Relaxed structures: BiTeBr on TeO2

In the stack, the two sheets are strained by up to about 3% to share a cell.

The stack (Bi15Br15O64Te47), relaxed in r2SCAN+rVV10:
141
Lattice="15.3326 0 0 0.8297 15.3101 0 0 0 24.6446" pbc="T T F"
O 2.452 0.889 7.005
O 10.118 0.89 7.006
O 4.854 2.401 7.004
O 12.52 2.402 7.007
O 6.494 4.717 7.005
O 14.159 4.717 7.006
O 1.228 6.228 7.005
O 8.895 6.23 7.007
O 2.869 8.545 7.005
O 10.534 8.544 7.007
O 5.269 10.056 7.007
O 12.935 10.056 7.006
O 6.908 12.372 7.006
O 14.574 12.373 7.006
O 1.643 13.883 7.006
O 9.31 13.884 7.005
Te 0.59 0.389 7.557
Te 8.257 0.389 7.558
Te 4.253 0.569 7.555
Te 11.919 0.568 7.557
Te 4.632 4.217 7.556
Te 12.297 4.216 7.56
Te 0.628 4.395 7.557
Te 8.295 4.396 7.558
Te 1.007 8.043 7.556
Te 8.671 8.044 7.561
Te 4.668 8.224 7.56
Te 12.334 8.223 7.56
Te 5.044 11.872 7.558
Te 12.713 11.87 7.558
Te 1.041 12.051 7.558
Te 8.708 12.052 7.559
O 15.339 2.646 8.64
O 7.674 2.651 8.638
O 2.848 3.693 8.637
O 10.516 3.688 8.641
O 4.042 6.475 8.639
O 11.712 6.477 8.644
O 6.895 7.519 8.642
O 14.557 7.52 8.637
O 8.088 10.301 8.643
O 15.745 10.303 8.635
O 3.27 11.347 8.638
O 10.933 11.34 8.639
O 4.464 14.125 8.638
O 12.126 14.133 8.635
O 7.306 15.169 8.639
O 14.971 15.171 8.637
O 1.192 0.138 9.337
O 8.86 0.138 9.339
O 4.038 1.183 9.335
O 11.7 1.185 9.339
O 5.234 3.968 9.336
O 12.9 3.967 9.34
O 0.411 5.011 9.338
O 8.078 5.014 9.339
O 1.61 7.793 9.337
O 9.276 7.794 9.342
O 4.451 8.84 9.341
O 12.117 8.841 9.342
O 5.649 11.621 9.34
O 13.317 11.618 9.34
O 0.822 12.666 9.339
O 8.492 12.669 9.34
Te 7.451 3.262 10.422
Te 15.117 3.261 10.423
Te 3.448 3.436 10.419
Te 11.113 3.438 10.425
Te 3.827 7.083 10.423
Te 11.491 7.089 10.426
Te 7.493 7.264 10.426
Te 15.158 7.263 10.419
Te 7.867 10.914 10.426
Te 15.531 10.913 10.419
Te 3.87 11.091 10.422
Te 11.534 11.089 10.422
Te 4.242 14.74 10.42
Te 11.905 14.746 10.419
Te 7.905 14.919 10.422
Te 15.571 14.92 10.421
O 6.845 1.432 10.95
O 5.634 6.746 10.949
O 2.005 10.581 10.935
O 11.312 12.911 10.949
O 14.512 1.426 10.961
O 1.587 2.937 10.972
O 9.254 2.932 10.969
O 3.223 5.256 10.967
O 10.878 5.258 10.96
O 13.295 6.767 10.97
O 7.259 9.083 10.973
O 14.938 9.081 10.967
O 9.671 10.593 10.972
O 3.64 12.907 10.973
O 6.044 14.419 10.973
O 13.706 14.422 10.958
Br 10.957 1.534 14.025
Br 8.05 4.606 14.03
Br 1.014 6.641 14.028
Br 9.304 8.675 14.033
Br 13.432 9.709 14.034
Br 6.394 11.746 14.025
Br 3.491 14.814 14.045
Br 6.814 0.507 14.075
Br 15.1 2.568 14.069
Br 3.918 3.577 14.05
Br 12.206 5.617 14.062
Br 5.144 7.676 14.063
Br 2.258 10.726 14.083
Br 10.527 12.768 14.068
Br 14.695 13.775 14.054
Bi 0.307 0.168 15.897
Bi 4.456 1.186 15.898
Bi 8.6 2.212 15.89
Bi 12.742 3.237 15.894
Bi 1.554 4.25 15.892
Bi 5.698 5.277 15.893
Bi 9.845 6.299 15.888
Bi 13.985 7.315 15.889
Bi 2.8 8.337 15.898
Bi 6.944 9.359 15.888
Bi 11.086 10.379 15.89
Bi 15.23 11.396 15.898
Bi 4.039 12.417 15.893
Bi 8.188 13.439 15.895
Bi 12.328 14.457 15.894
Te 13.285 0.84 17.658
Te 2.096 1.865 17.658
Te 6.243 2.884 17.656
Te 10.383 3.903 17.657
Te 14.53 4.926 17.656
Te 3.342 5.944 17.66
Te 7.484 6.967 17.655
Te 11.629 7.985 17.656
Te 15.769 9.006 17.662
Te 4.586 10.029 17.657
Te 8.727 11.044 17.66
Te 12.869 12.07 17.659
Te 1.684 13.09 17.658
Te 5.826 14.111 17.662
Te 9.972 15.133 17.656
